Relaxed crystal structures

CuIn2S3I (Cm), relaxed in r2SCAN+rVV10:
{"group": "Cm", "cell": {"a": 13.384, "b": 3.956, "c": 6.852, "beta": 101.02}, "sites": [["Cu", "2a", 0, 0, 0], ["In", "2a", 0.2744, 0, 0.7467], ["In", "2a", 0.515, 0, 0.4945], ["S", "2a", 0.4621, 0, 0.8285], ["S", "2a", 0.7077, 0, 0.5405], ["S", "2a", 0.9494, 0, 0.2985], ["I", "2a", 0.2042, 0, 0.0917]]}

PbBiInS3 (P3m1), relaxed in r2SCAN+rVV10:
{"group": "P3m1", "cell": {"a": 4.124, "c": 10.558}, "sites": [["In", "1a", 0, 0, 0], ["S", "1b", "1/3", "2/3", 0.1729], ["Pb", "1c", "2/3", "1/3", 0.3224], ["S", "1a", 0, 0, 0.511], ["Bi", "1b", "1/3", "2/3", 0.6642], ["S", "1c", "2/3", "1/3", 0.8095]]}

Pb2InS2Cl (P3m1), relaxed in r2SCAN+rVV10:
{"group": "P3m1", "cell": {"a": 4.188, "c": 11.059}, "sites": [["In", "1a", 0, 0, 0], ["S", "1b", "1/3", "2/3", 0.1609], ["Pb", "1c", "2/3", "1/3", 0.3043], ["S", "1a", 0, 0, 0.4769], ["Pb", "1b", "1/3", "2/3", 0.6188], ["Cl", "1c", "2/3", "1/3", 0.7824]]}

Pb2InS2I (P3m1), relaxed in r2SCAN+rVV10:
{"group": "P3m1", "cell": {"a": 4.263, "c": 11.544}, "sites": [["In", "1a", 0, 0, 0], ["S", "1b", "1/3", "2/3", 0.1484], ["Pb", "1c", "2/3", "1/3", 0.2832], ["S", "1a", 0, 0, 0.4444], ["Pb", "1b", "1/3", "2/3", 0.5761], ["I", "1c", "2/3", "1/3", 0.7679]]}

Pb3InS3Br (R3m), relaxed in r2SCAN+rVV10:
{"group": "R3m", "cell": {"a": 4.203, "c": 44.392}, "sites": [["In", "3a", 0, 0, 0], ["S", "3a", 0, 0, 0.3728], ["Pb", "3a", 0, 0, 0.742], ["S", "3a", 0, 0, 0.1176], ["Pb", "3a", 0, 0, 0.4862], ["S", "3a", 0, 0, 0.8622], ["Pb", "3a", 0, 0, 0.2309], ["Br", "3a", 0, 0, 0.6088]]}

Pb3InS3Br (P3m1), relaxed in r2SCAN+rVV10:
{"group": "P3m1", "cell": {"a": 4.189, "c": 14.925}, "sites": [["In", "1a", 0, 0, 0], ["S", "1b", "1/3", "2/3", 0.1166], ["Pb", "1c", "2/3", "1/3", 0.2249], ["S", "1a", 0, 0, 0.3495], ["Pb", "1b", "1/3", "2/3", 0.4562], ["S", "1c", "2/3", "1/3", 0.5818], ["Pb", "1a", 0, 0, 0.6889], ["Br", "1b", "1/3", "2/3", 0.8203]]}

Pb3InS3Br (P3m1), relaxed in r2SCAN:
{"group": "P3m1", "cell": {"a": 4.222, "c": 15.074}, "sites": [["In", "1a", 0, 0, 0], ["S", "1b", "1/3", "2/3", 0.1151], ["Pb", "1c", "2/3", "1/3", 0.2229], ["S", "1a", 0, 0, 0.3461], ["Pb", "1b", "1/3", "2/3", 0.4524], ["S", "1c", "2/3", "1/3", 0.5767], ["Pb", "1a", 0, 0, 0.6833], ["Br", "1b", "1/3", "2/3", 0.8123]]}

Pb2InS2I (R3m), relaxed in r2SCAN:
{"group": "R3m", "cell": {"a": 4.272, "c": 35.67}, "sites": [["In", "3a", 0, 0, 0], ["S", "3a", 0, 0, 0.7146], ["Pb", "3a", 0, 0, 0.4262], ["S", "3a", 0, 0, 0.1444], ["Pb", "3a", 0, 0, 0.8552], ["I", "3a", 0, 0, 0.5831]]}

Pb3InS3I (P3m1), relaxed in r2SCAN+rVV10:
{"group": "P3m1", "cell": {"a": 4.222, "c": 15.224}, "sites": [["In", "1a", 0, 0, 0], ["S", "1b", "1/3", "2/3", 0.1121], ["Pb", "1c", "2/3", "1/3", 0.218], ["S", "1a", 0, 0, 0.3382], ["Pb", "1b", "1/3", "2/3", 0.4423], ["S", "1c", "2/3", "1/3", 0.5636], ["Pb", "1a", 0, 0, 0.6676], ["I", "1b", "1/3", "2/3", 0.8118]]}
